Relaxed structures from a DFT study of a neutral Zn atom on Ga's site in clean GaN(000-1)-2×2 with Ga adatoms

They can include metastable forms and reference structures, such as a clean host or a free molecule. Learned potentials proposed many of the starting structures, and made any amorphous part.

A slab (Ga62H18N63Zn, net moment 1 μB), relaxed in r2SCAN+rVV10 with the first 45 atoms held:
144
Lattice="11.0051 0 0 -5.5026 9.5307 0 0 0 27.5" pbc="T T F"
H 3.243 0.852 6
H 8.646 2.382 6
H -0.883 3.12 6
H -2.26 4.028 6
H 3.143 5.559 6
H 4.619 6.297 6
H 3.243 7.205 6
H -2.359 8.736 6
H -0.883 9.474 6
N 3.668 0 6.337
N -1.834 3.177 6.337
N 3.668 6.354 6.337
H 9.171 0 6.707
H 0.917 1.588 6.707
H 6.42 1.588 6.707
H 3.668 3.177 6.707
H 0.917 4.765 6.707
H 6.42 4.765 6.707
H -1.834 6.354 6.707
H -4.585 7.942 6.707
H 0.917 7.942 6.707
Ga 3.668 0 8.277
Ga 9.171 0 8.277
Ga 0.917 1.588 8.277
Ga 6.42 1.588 8.277
Ga -1.834 3.177 8.277
Ga 3.668 3.177 8.277
Ga 0.917 4.765 8.277
Ga 6.42 4.765 8.277
Ga -1.834 6.354 8.277
Ga 3.668 6.354 8.277
Ga -4.585 7.942 8.277
Ga 0.917 7.942 8.277
N 1.834 0 8.915
N 7.337 0 8.915
N -0.917 1.588 8.915
N 4.586 1.588 8.915
N 1.834 3.177 8.915
N 7.337 3.177 8.915
N -0.917 4.765 8.915
N 4.585 4.765 8.915
N -3.668 6.354 8.915
N 1.834 6.354 8.915
N -0.917 7.942 8.915
N 4.585 7.942 8.915
Ga 7.338 0 10.848
Ga 1.834 3.18 10.849
Ga -3.668 6.355 10.849
Ga 4.583 1.587 10.867
Ga 10.085 1.591 10.861
Ga 7.341 3.177 10.86
Ga -0.917 4.763 10.868
Ga 4.582 4.769 10.861
Ga 1.838 6.351 10.862
Ga -0.92 7.944 10.86
Ga 4.583 7.939 10.868
Ga -3.666 9.529 10.86
N 9.171 0.002 11.507
N 0.917 1.589 11.497
N 6.422 1.589 11.504
N 3.667 3.181 11.508
N 9.17 3.175 11.513
N 0.92 4.766 11.512
N 6.418 4.765 11.497
N -1.835 6.356 11.507
N 3.666 6.351 11.518
N -4.584 7.943 11.507
N 0.917 7.94 11.496
N -1.836 9.528 11.509
Ga 0.917 1.592 13.434
Ga 6.427 1.589 13.446
Ga 6.417 4.767 13.435
Ga 0.92 7.937 13.434
Ga 9.171 0.004 13.452
Ga 3.662 3.187 13.454
Ga 9.172 3.173 13.457
Ga 0.925 4.768 13.461
Ga 3.662 6.348 13.466
Ga -1.837 6.355 13.452
Ga -4.583 7.939 13.452
Ga -1.838 9.525 13.451
N 1.827 0.009 14.098
N -0.905 1.587 14.104
N 4.585 1.59 14.055
N 1.829 3.166 14.113
N 7.331 3.188 14.098
N -0.916 4.766 14.069
N 4.598 4.764 14.115
N 7.331 6.343 14.103
N 1.827 6.365 14.119
N -0.905 7.942 14.097
N 4.585 7.941 14.069
N 1.828 9.521 14.096
Ga 1.801 0.024 16.044
Ga 4.578 1.602 15.972
Ga 7.332 3.217 16.044
Ga -0.901 4.766 15.999
Ga -0.881 7.935 16.043
Ga 4.577 7.929 15.999
Ga 1.822 9.496 16.042
Ga -0.893 1.585 16.057
Ga 1.808 3.157 16.073
Ga 4.616 4.777 16.074
Ga 7.328 6.331 16.056
Ga 1.825 6.369 16.086
N 3.666 0.005 16.596
N 6.417 1.593 16.596
N -1.832 3.177 16.622
N 3.671 3.173 16.633
N -1.829 6.357 16.622
N 6.419 7.941 16.622
N 3.663 9.528 16.622
N 0.917 4.763 16.652
N 3.67 6.353 16.652
N 0.912 1.578 16.845
N 6.431 4.765 16.845
N 0.91 7.955 16.845
Ga 3.67 0.022 18.494
Ga 6.4 1.598 18.494
Ga -1.758 3.289 18.542
Ga -1.766 6.243 18.542
Ga 6.285 7.932 18.542
Ga 3.73 9.416 18.542
Ga 3.646 3.215 18.566
Ga 0.84 4.772 18.612
Ga 3.7 6.424 18.612
Ga 0.926 1.611 18.94
Ga 6.396 4.769 18.94
Ga 0.929 7.922 18.94
N 4.576 1.604 18.962
N -0.913 4.769 19.237
N 4.581 7.94 19.236
N 7.388 0.117 19.318
N 9.973 1.584 19.302
N 7.402 3.072 19.316
N 1.875 3.253 19.339
N 4.499 4.768 19.339
N 1.872 6.288 19.325
N -3.607 6.451 19.302
N -1.044 7.956 19.317
N -3.61 9.422 19.316
Ga 8.288 1.591 20.258
Ga -2.771 7.914 20.258
Zn 2.728 4.804 20.412

A slab (Ga62H18N63Zn, net moment 1 μB), relaxed in r2SCAN+rVV10 with the first 45 atoms held:
144
Lattice="11.0051 0 0 -5.5026 9.5307 0 0 0 27.5" pbc="T T F"
H 3.243 0.852 6
H 8.646 2.382 6
H -0.883 3.12 6
H -2.26 4.028 6
H 3.143 5.559 6
H 4.619 6.297 6
H 3.243 7.205 6
H -2.359 8.736 6
H -0.883 9.474 6
N 3.668 0 6.337
N -1.834 3.177 6.337
N 3.668 6.354 6.337
H 9.171 0 6.707
H 0.917 1.588 6.707
H 6.42 1.588 6.707
H 3.668 3.177 6.707
H 0.917 4.765 6.707
H 6.42 4.765 6.707
H -1.834 6.354 6.707
H -4.585 7.942 6.707
H 0.917 7.942 6.707
Ga 3.668 0 8.277
Ga 9.171 0 8.277
Ga 0.917 1.588 8.277
Ga 6.42 1.588 8.277
Ga -1.834 3.177 8.277
Ga 3.668 3.177 8.277
Ga 0.917 4.765 8.277
Ga 6.42 4.765 8.277
Ga -1.834 6.354 8.277
Ga 3.668 6.354 8.277
Ga -4.585 7.942 8.277
Ga 0.917 7.942 8.277
N 1.834 0 8.915
N 7.337 0 8.915
N -0.917 1.588 8.915
N 4.586 1.588 8.915
N 1.834 3.177 8.915
N 7.337 3.177 8.915
N -0.917 4.765 8.915
N 4.585 4.765 8.915
N -3.668 6.354 8.915
N 1.834 6.354 8.915
N -0.917 7.942 8.915
N 4.585 7.942 8.915
Ga 7.338 0.001 10.849
Ga 1.834 3.178 10.849
Ga -3.667 6.355 10.849
Ga 4.585 1.586 10.867
Ga 10.085 1.591 10.861
Ga 7.34 3.176 10.861
Ga -0.919 4.764 10.868
Ga 4.583 4.769 10.861
Ga 1.838 6.352 10.861
Ga -0.92 7.943 10.861
Ga 4.584 7.939 10.868
Ga -3.666 9.529 10.861
N 9.17 0.002 11.506
N 0.917 1.588 11.497
N 6.423 1.589 11.508
N 3.669 3.18 11.504
N 9.169 3.175 11.512
N 0.919 4.768 11.507
N 6.419 4.765 11.497
N -1.835 6.356 11.511
N 3.667 6.352 11.517
N -4.584 7.942 11.507
N 0.917 7.941 11.497
N -1.835 9.528 11.51
Ga 0.915 1.588 13.439
Ga 3.663 3.185 13.446
Ga 6.42 4.767 13.434
Ga 0.918 7.941 13.434
Ga 9.171 0.007 13.452
Ga 6.427 1.589 13.453
Ga 9.171 3.17 13.457
Ga 0.923 4.767 13.452
Ga -1.838 6.355 13.459
Ga 3.665 6.352 13.464
Ga -4.579 7.941 13.452
Ga -1.84 9.522 13.452
N 1.83 0.005 14.097
N -0.91 1.588 14.103
N 4.582 1.589 14.058
N 1.831 3.171 14.095
N 7.331 3.189 14.104
N -0.915 4.763 14.071
N 4.598 4.764 14.105
N 7.329 6.343 14.109
N 1.826 6.364 14.111
N -0.904 7.943 14.105
N 4.587 7.946 14.071
N 1.829 9.519 14.103
Ga 4.574 1.589 15.975
Ga -0.911 4.755 16.001
Ga 4.591 7.953 16
Ga 1.797 0.039 16.053
Ga -0.877 1.588 16.066
Ga 1.797 3.138 16.052
Ga 7.334 3.213 16.052
Ga 4.619 4.773 16.054
Ga 7.322 6.338 16.065
Ga 1.82 6.37 16.066
Ga -0.884 7.934 16.053
Ga 1.831 9.495 16.051
N 3.666 -0.001 16.62
N 9.168 0.004 16.643
N 6.413 1.588 16.595
N 3.665 3.177 16.62
N 9.169 3.173 16.643
N 0.921 4.761 16.644
N -1.831 6.35 16.619
N 3.673 6.358 16.619
N -4.582 7.946 16.644
N 0.918 1.589 16.805
N 6.419 4.764 16.849
N 0.917 7.944 16.849
Ga 6.387 1.588 18.49
Ga 3.649 3.18 18.529
Ga -1.769 6.228 18.535
Ga 3.734 6.48 18.535
Ga -1.854 9.528 18.529
Ga -1.764 3.254 18.576
Ga 0.811 4.75 18.577
Ga 6.314 7.957 18.577
Ga 3.738 9.454 18.576
Ga 6.418 4.767 18.936
Ga 0.916 7.941 18.936
N 4.565 1.588 18.967
Zn 0.914 1.588 19.082
N -0.915 4.755 19.238
N 4.588 7.952 19.238
N 7.359 0.104 19.322
N 7.359 3.072 19.322
N 4.481 4.789 19.318
N 1.9 6.287 19.308
N -3.603 6.421 19.308
N -1.021 7.918 19.318
N 9.904 1.588 19.39
N 1.93 3.346 19.407
N -3.572 9.361 19.407
Ga 8.225 1.588 20.293
Ga 2.762 4.847 20.289
Ga -2.74 7.861 20.289

A slab (Ga62H18N63Zn, net moment 1 μB), relaxed in r2SCAN+rVV10 with the first 45 atoms held:
144
Lattice="11.0051 0 0 -5.5026 9.5307 0 0 0 27.5" pbc="T T F"
H 3.243 0.852 6
H 8.646 2.382 6
H -0.883 3.12 6
H -2.26 4.028 6
H 3.143 5.559 6
H 4.619 6.297 6
H 3.243 7.205 6
H -2.359 8.736 6
H -0.883 9.474 6
N 3.668 0 6.337
N -1.834 3.177 6.337
N 3.668 6.354 6.337
H 9.171 0 6.707
H 0.917 1.588 6.707
H 6.42 1.588 6.707
H 3.668 3.177 6.707
H 0.917 4.765 6.707
H 6.42 4.765 6.707
H -1.834 6.354 6.707
H -4.585 7.942 6.707
H 0.917 7.942 6.707
Ga 3.668 0 8.277
Ga 9.171 0 8.277
Ga 0.917 1.588 8.277
Ga 6.42 1.588 8.277
Ga -1.834 3.177 8.277
Ga 3.668 3.177 8.277
Ga 0.917 4.765 8.277
Ga 6.42 4.765 8.277
Ga -1.834 6.354 8.277
Ga 3.668 6.354 8.277
Ga -4.585 7.942 8.277
Ga 0.917 7.942 8.277
N 1.834 0 8.915
N 7.337 0 8.915
N -0.917 1.588 8.915
N 4.586 1.588 8.915
N 1.834 3.177 8.915
N 7.337 3.177 8.915
N -0.917 4.765 8.915
N 4.585 4.765 8.915
N -3.668 6.354 8.915
N 1.834 6.354 8.915
N -0.917 7.942 8.915
N 4.585 7.942 8.915
Ga 7.339 0.001 10.848
Ga 1.835 3.179 10.85
Ga -3.668 6.355 10.849
Ga 4.583 1.587 10.869
Ga 10.085 1.591 10.86
Ga 7.341 3.176 10.86
Ga -0.918 4.763 10.869
Ga 4.581 4.768 10.862
Ga 1.838 6.352 10.861
Ga -0.92 7.943 10.86
Ga 4.584 7.939 10.869
Ga -3.666 9.529 10.86
N 9.171 0.003 11.508
N 0.916 1.587 11.496
N 6.424 1.589 11.503
N 3.667 3.181 11.51
N 9.17 3.174 11.514
N 0.92 4.767 11.51
N 6.419 4.765 11.496
N -1.835 6.356 11.508
N 3.666 6.352 11.515
N -4.583 7.943 11.509
N 0.917 7.941 11.496
N -1.837 9.526 11.509
Ga 0.916 1.592 13.433
Ga 6.429 1.588 13.446
Ga 6.417 4.768 13.433
Ga 0.92 7.937 13.433
Ga 9.171 0.006 13.453
Ga 3.663 3.185 13.459
Ga 9.169 3.172 13.459
Ga 0.924 4.767 13.457
Ga 3.664 6.348 13.462
Ga -1.839 6.357 13.454
Ga -4.581 7.942 13.454
Ga -1.838 9.523 13.451
N 4.589 1.583 14.044
N 1.827 0.012 14.104
N -0.904 1.589 14.109
N 1.823 3.167 14.105
N 7.329 3.189 14.104
N -0.917 4.766 14.066
N 4.6 4.77 14.107
N 7.33 6.344 14.108
N 1.828 6.364 14.118
N -0.903 7.94 14.101
N 4.586 7.943 14.066
N 1.829 9.518 14.099
Ga 4.582 1.595 15.964
Ga -0.912 4.765 15.992
Ga -0.883 7.934 16.048
Ga 4.583 7.938 15.992
Ga 1.824 9.497 16.047
Ga 1.808 0.029 16.053
Ga -0.89 1.592 16.064
Ga 1.821 3.155 16.068
Ga 7.324 3.214 16.053
Ga 4.611 4.765 16.069
Ga 7.32 6.332 16.063
Ga 1.826 6.367 16.079
N 3.669 -0.001 16.602
N 9.169 0.001 16.621
N 6.42 1.587 16.602
N 3.675 3.166 16.563
N 9.168 3.18 16.628
N 0.912 4.762 16.643
N -1.835 6.356 16.621
N 3.674 6.357 16.643
N -4.586 7.946 16.628
N 0.915 1.589 16.866
N 6.421 4.767 16.866
N 0.916 7.945 16.858
Ga 3.691 0.028 18.502
Ga 6.384 1.583 18.502
Zn 3.686 3.146 18.504
Ga -1.776 3.292 18.549
Ga -1.787 6.248 18.539
Ga 6.29 7.949 18.549
Ga 3.737 9.436 18.539
Ga 0.784 4.768 18.578
Ga 3.733 6.471 18.578
Ga 0.928 7.924 18.947
Ga 0.93 1.613 18.964
N 4.601 1.562 19.031
Ga 6.391 4.766 18.964
N -0.942 4.778 19.248
N 4.587 7.97 19.25
N 7.401 0.102 19.321
N 9.97 1.597 19.309
N 7.391 3.068 19.324
N 1.894 6.25 19.315
N -3.617 6.46 19.31
N -1.039 7.938 19.321
N -3.601 9.43 19.324
N 1.829 3.294 19.372
N 4.486 4.828 19.372
Ga 8.28 1.587 20.264
Ga 2.771 4.731 20.251
Ga -2.764 7.92 20.265

A slab (Ga62H18N63Zn, net moment 1 μB), relaxed in r2SCAN+rVV10 with the first 45 atoms held:
144
Lattice="11.0051 0 0 -5.5026 9.5307 0 0 0 27.5" pbc="T T F"
H 3.243 0.852 6
H 8.646 2.382 6
H -0.883 3.12 6
H -2.26 4.028 6
H 3.143 5.559 6
H 4.619 6.297 6
H 3.243 7.205 6
H -2.359 8.736 6
H -0.883 9.474 6
N 3.668 0 6.337
N -1.834 3.177 6.337
N 3.668 6.354 6.337
H 9.171 0 6.707
H 0.917 1.588 6.707
H 6.42 1.588 6.707
H 3.668 3.177 6.707
H 0.917 4.765 6.707
H 6.42 4.765 6.707
H -1.834 6.354 6.707
H -4.585 7.942 6.707
H 0.917 7.942 6.707
Ga 3.668 0 8.277
Ga 9.171 0 8.277
Ga 0.917 1.588 8.277
Ga 6.42 1.588 8.277
Ga -1.834 3.177 8.277
Ga 3.668 3.177 8.277
Ga 0.917 4.765 8.277
Ga 6.42 4.765 8.277
Ga -1.834 6.354 8.277
Ga 3.668 6.354 8.277
Ga -4.585 7.942 8.277
Ga 0.917 7.942 8.277
N 1.834 0 8.915
N 7.337 0 8.915
N -0.917 1.588 8.915
N 4.586 1.588 8.915
N 1.834 3.177 8.915
N 7.337 3.177 8.915
N -0.917 4.765 8.915
N 4.585 4.765 8.915
N -3.668 6.354 8.915
N 1.834 6.354 8.915
N -0.917 7.942 8.915
N 4.585 7.942 8.915
Ga 7.339 0.001 10.849
Ga -3.668 6.356 10.849
Ga 4.584 1.586 10.867
Ga 10.085 1.59 10.86
Ga 1.834 3.179 10.854
Ga 7.342 3.176 10.861
Ga -0.918 4.763 10.869
Ga 4.583 4.768 10.859
Ga 1.837 6.352 10.86
Ga -0.921 7.944 10.861
Ga 4.584 7.939 10.87
Ga -3.667 9.529 10.86
N 9.171 0.003 11.511
N 0.913 1.583 11.491
N 6.424 1.589 11.506
N 3.675 3.18 11.497
N 9.17 3.173 11.517
N 0.917 4.772 11.502
N 6.42 4.765 11.497
N -1.836 6.357 11.509
N 3.666 6.351 11.516
N -4.583 7.942 11.511
N 0.916 7.942 11.496
N -1.838 9.527 11.514
Ga 0.922 1.601 13.436
Ga 6.426 1.589 13.448
Ga 3.655 3.185 13.447
Ga 6.418 4.767 13.433
Ga 0.917 7.939 13.431
Ga 9.173 0.008 13.456
Ga -1.831 3.17 13.463
Ga 0.93 4.758 13.456
Ga 3.661 6.347 13.462
Ga -1.838 6.356 13.453
Ga -4.581 7.944 13.456
Ga -1.844 9.526 13.458
N 1.834 3.17 14.045
N 1.822 0.012 14.115
N -0.902 1.587 14.122
N 4.586 1.588 14.054
N 7.331 3.189 14.107
N -0.918 4.767 14.066
N 4.6 4.765 14.109
N 7.329 6.343 14.109
N 1.826 6.368 14.112
N -0.906 7.942 14.107
N 4.584 7.942 14.069
N 1.828 9.519 14.1
Ga 4.58 1.592 15.968
Zn 1.789 3.137 16.047
Ga -0.908 4.768 15.99
Ga 4.579 7.94 15.991
Ga 1.823 9.497 16.044
Ga 1.792 0.036 16.065
Ga -0.883 1.587 16.079
Ga 7.328 3.209 16.052
Ga 4.614 4.764 16.059
Ga 7.319 6.334 16.059
Ga 1.81 6.364 16.066
Ga -0.89 7.931 16.052
N 3.662 0 16.609
N 6.423 1.583 16.601
N 3.722 3.165 16.632
N 9.167 3.18 16.638
N -1.846 6.357 16.631
N 3.665 6.351 16.634
N 6.412 7.933 16.633
N 3.654 9.524 16.633
N 0.882 4.812 16.652
N 0.876 1.524 16.925
N 6.425 4.768 16.866
N 0.91 7.956 16.863
Ga 3.669 0.028 18.506
Ga 6.371 1.591 18.494
Ga 3.654 3.162 18.51
Ga 0.775 4.771 18.539
Ga -1.786 6.239 18.543
Ga 6.285 7.943 18.548
Ga 3.721 9.431 18.548
Ga -1.78 3.286 18.555
Ga 3.715 6.467 18.551
Ga 0.897 1.58 18.929
Ga 6.403 4.767 18.933
Ga 0.906 7.942 18.929
N 4.566 1.598 19.016
N 4.574 7.948 19.25
N 7.375 0.112 19.326
N 9.951 1.59 19.337
N 7.375 3.07 19.325
N 1.877 3.287 19.344
N -0.934 4.767 19.267
N 4.445 4.771 19.337
N 1.878 6.263 19.325
N -3.624 6.45 19.318
N -1.051 7.945 19.325
N -3.611 9.418 19.347
Ga 8.256 1.591 20.279
Ga 2.712 4.797 20.284
Ga -2.773 7.909 20.279

A slab (Ga62H18N63Zn, net moment 1 μB), relaxed in r2SCAN+rVV10 with the first 45 atoms held:
144
Lattice="11.0051 0 0 -5.5026 9.5307 0 0 0 27.5" pbc="T T F"
H 3.243 0.852 6
H 8.646 2.382 6
H -0.883 3.12 6
H -2.26 4.028 6
H 3.143 5.559 6
H 4.619 6.297 6
H 3.243 7.205 6
H -2.359 8.736 6
H -0.883 9.474 6
N 3.668 0 6.337
N -1.834 3.177 6.337
N 3.668 6.354 6.337
H 9.171 0 6.707
H 0.917 1.588 6.707
H 6.42 1.588 6.707
H 3.668 3.177 6.707
H 0.917 4.765 6.707
H 6.42 4.765 6.707
H -1.834 6.354 6.707
H -4.585 7.942 6.707
H 0.917 7.942 6.707
Ga 3.668 0 8.277
Ga 9.171 0 8.277
Ga 0.917 1.588 8.277
Ga 6.42 1.588 8.277
Ga -1.834 3.177 8.277
Ga 3.668 3.177 8.277
Ga 0.917 4.765 8.277
Ga 6.42 4.765 8.277
Ga -1.834 6.354 8.277
Ga 3.668 6.354 8.277
Ga -4.585 7.942 8.277
Ga 0.917 7.942 8.277
N 1.834 0 8.915
N 7.337 0 8.915
N -0.917 1.588 8.915
N 4.586 1.588 8.915
N 1.834 3.177 8.915
N 7.337 3.177 8.915
N -0.917 4.765 8.915
N 4.585 4.765 8.915
N -3.668 6.354 8.915
N 1.834 6.354 8.915
N -0.917 7.942 8.915
N 4.585 7.942 8.915
Ga 7.338 0.003 10.848
Ga 1.835 3.18 10.848
Ga -3.668 6.354 10.849
Ga -0.919 1.591 10.861
Ga 4.584 1.586 10.876
Ga 7.341 3.175 10.86
Ga -0.918 4.763 10.869
Ga 4.581 4.768 10.86
Ga 1.837 6.353 10.861
Ga -0.921 7.944 10.86
Ga 4.584 7.94 10.869
Ga -3.665 9.528 10.86
N 9.172 0.003 11.51
N 0.917 1.588 11.499
N 6.431 1.589 11.499
N 3.664 3.187 11.499
N 9.171 3.174 11.515
N 0.919 4.768 11.51
N 6.419 4.764 11.499
N -1.836 6.355 11.51
N 3.666 6.353 11.515
N -4.584 7.941 11.51
N 0.916 7.942 11.499
N -1.84 9.521 11.505
Ga 0.919 1.588 13.436
Ga 6.419 4.764 13.436
Ga 0.916 7.944 13.436
Ga 3.672 0.006 13.457
Ga 9.168 0.007 13.453
Ga 6.413 1.589 13.451
Ga 3.672 3.171 13.451
Ga 9.168 3.17 13.458
Ga 0.924 4.766 13.453
Ga 3.664 6.348 13.458
Ga -1.838 6.36 13.453
Ga -4.578 7.942 13.453
N 4.586 1.589 13.991
N 1.825 0.009 14.109
N -0.903 1.588 14.116
N 1.826 3.168 14.107
N 7.333 3.189 14.109
N -0.917 4.766 14.065
N 4.598 4.768 14.109
N 7.33 6.342 14.114
N 1.827 6.366 14.116
N -0.905 7.939 14.109
N 4.586 7.943 14.065
N 1.831 9.519 14.107
Zn 4.586 1.589 15.958
Ga -0.917 4.766 15.985
Ga 4.586 7.943 15.985
Ga 1.819 0.02 16.055
Ga -0.893 1.588 16.067
Ga 1.819 3.157 16.054
Ga 7.327 3.2 16.055
Ga 4.61 4.768 16.055
Ga 7.325 6.333 16.066
Ga 1.822 6.375 16.067
Ga -0.892 7.939 16.055
Ga 1.824 9.508 16.054
N 6.482 1.588 16.634
N -1.825 3.184 16.636
N 3.637 3.231 16.634
N 0.907 4.769 16.636
N -1.833 6.343 16.636
N 3.67 6.365 16.636
N 6.41 7.938 16.636
N -1.865 9.477 16.633
N 3.677 9.524 16.636
N 0.918 1.589 16.872
N 6.419 4.764 16.872
N 0.917 7.943 16.872
Ga 3.673 0.008 18.497
Ga 6.411 1.588 18.497
Ga 3.673 3.169 18.497
Ga -1.77 3.284 18.55
Ga 0.792 4.767 18.551
Ga -1.773 6.244 18.551
Ga 3.729 6.463 18.55
Ga 6.295 7.94 18.551
Ga 3.733 9.423 18.551
Ga 0.916 1.589 18.939
Ga 6.42 4.766 18.939
Ga 0.918 7.941 18.939
N 4.586 1.588 18.988
N 7.398 0.107 19.349
N 9.974 1.588 19.32
N 7.398 3.07 19.348
N 1.896 3.283 19.349
N -0.917 4.765 19.259
N 4.462 4.765 19.348
N 1.892 6.255 19.32
N -3.611 6.453 19.32
N -1.04 7.943 19.348
N 4.586 7.942 19.259
N -3.606 9.425 19.348
Ga 8.286 1.588 20.293
Ga 2.735 4.793 20.292
Ga -2.767 7.914 20.293

A slab (Ga62H18N63Zn, net moment 1 μB), relaxed in r2SCAN+rVV10 with the first 45 atoms held:
144
Lattice="11.0051 0 0 -5.5026 9.5307 0 0 0 27.5" pbc="T T F"
H 3.243 0.852 6
H 8.646 2.382 6
H -0.883 3.12 6
H -2.26 4.028 6
H 3.143 5.559 6
H 4.619 6.297 6
H 3.243 7.205 6
H -2.359 8.736 6
H -0.883 9.474 6
N 3.668 0 6.337
N -1.834 3.177 6.337
N 3.668 6.354 6.337
H 9.171 0 6.707
H 0.917 1.588 6.707
H 6.42 1.588 6.707
H 3.668 3.177 6.707
H 0.917 4.765 6.707
H 6.42 4.765 6.707
H -1.834 6.354 6.707
H -4.585 7.942 6.707
H 0.917 7.942 6.707
Ga 3.668 0 8.277
Ga 9.171 0 8.277
Ga 0.917 1.588 8.277
Ga 6.42 1.588 8.277
Ga -1.834 3.177 8.277
Ga 3.668 3.177 8.277
Ga 0.917 4.765 8.277
Ga 6.42 4.765 8.277
Ga -1.834 6.354 8.277
Ga 3.668 6.354 8.277
Ga -4.585 7.942 8.277
Ga 0.917 7.942 8.277
N 1.834 0 8.915
N 7.337 0 8.915
N -0.917 1.588 8.915
N 4.586 1.588 8.915
N 1.834 3.177 8.915
N 7.337 3.177 8.915
N -0.917 4.765 8.915
N 4.585 4.765 8.915
N -3.668 6.354 8.915
N 1.834 6.354 8.915
N -0.917 7.942 8.915
N 4.585 7.942 8.915
Ga 7.339 0.004 10.849
Ga -3.667 6.358 10.849
Ga 1.836 0.007 10.867
Ga -0.912 1.594 10.867
Ga 4.582 1.587 10.871
Ga 1.832 3.174 10.856
Ga 7.341 3.176 10.861
Ga -0.917 4.762 10.872
Ga 4.582 4.769 10.861
Ga 1.838 6.352 10.861
Ga -0.92 7.946 10.861
Ga 4.586 7.944 10.871
N 0.917 1.587 11.443
N 9.168 0.003 11.509
N 6.422 1.59 11.509
N 3.669 3.182 11.509
N 9.166 3.176 11.515
N 0.92 4.768 11.509
N 6.419 4.766 11.495
N -1.835 6.357 11.509
N 3.667 6.352 11.515
N -4.582 7.942 11.509
N 0.917 7.942 11.495
N -1.833 9.526 11.515
Zn 0.914 1.586 13.44
Ga 6.418 4.766 13.432
Ga 0.917 7.942 13.432
Ga 9.171 0.017 13.456
Ga 6.425 1.589 13.456
Ga 3.656 3.182 13.458
Ga 9.165 3.164 13.464
Ga 0.926 4.758 13.458
Ga 3.665 6.35 13.46
Ga -1.838 6.36 13.456
Ga -4.573 7.951 13.456
Ga -1.844 9.52 13.463
N 4.586 1.589 14.063
N 10.041 1.594 14.13
N 1.857 3.219 14.132
N 7.319 3.195 14.109
N -0.918 4.767 14.063
N 4.603 4.771 14.108
N 7.329 6.337 14.107
N 1.829 6.373 14.108
N -0.894 7.937 14.109
N 4.586 7.945 14.062
N -3.642 9.493 14.129
N 1.822 9.517 14.106
Ga 4.586 1.592 15.984
Ga -0.917 4.77 15.985
Ga 4.587 7.948 15.983
Ga 1.824 0.028 16.052
Ga -0.892 1.596 16.052
Ga 1.822 3.161 16.056
Ga 7.325 3.206 16.059
Ga 4.613 4.767 16.058
Ga 7.322 6.335 16.058
Ga 1.819 6.38 16.058
Ga -0.889 7.947 16.059
Ga 1.823 9.51 16.057
N 3.675 0.007 16.632
N 9.172 0 16.63
N 6.421 1.592 16.624
N -1.834 3.188 16.633
N 3.674 3.178 16.632
N 0.913 4.773 16.633
N -1.834 6.358 16.625
N 3.669 6.359 16.622
N 6.416 7.945 16.63
N 0.918 1.593 16.865
N 6.42 4.77 16.864
N 0.919 7.947 16.864
Ga 3.728 0.104 18.547
Ga 6.305 1.593 18.541
Ga 3.727 3.081 18.547
Ga -1.775 3.285 18.549
Ga 0.798 4.771 18.549
Ga -1.775 6.256 18.542
Ga 3.725 6.456 18.538
Ga 6.309 7.947 18.546
Ga 3.724 9.439 18.546
Ga 0.918 1.594 18.942
Ga 6.42 4.77 18.945
Ga 0.918 7.947 18.945
N 4.588 1.593 19.225
N -0.918 4.772 19.235
N 4.586 7.946 19.214
N 7.397 0.109 19.316
N 9.967 1.594 19.318
N 7.395 3.078 19.316
N 1.895 3.286 19.318
N 4.466 4.772 19.316
N 1.896 6.256 19.316
N -3.607 6.462 19.316
N -1.035 7.946 19.316
N -3.607 9.43 19.319
Ga 8.252 1.595 20.262
Ga 2.752 4.772 20.26
Ga -2.747 7.944 20.262
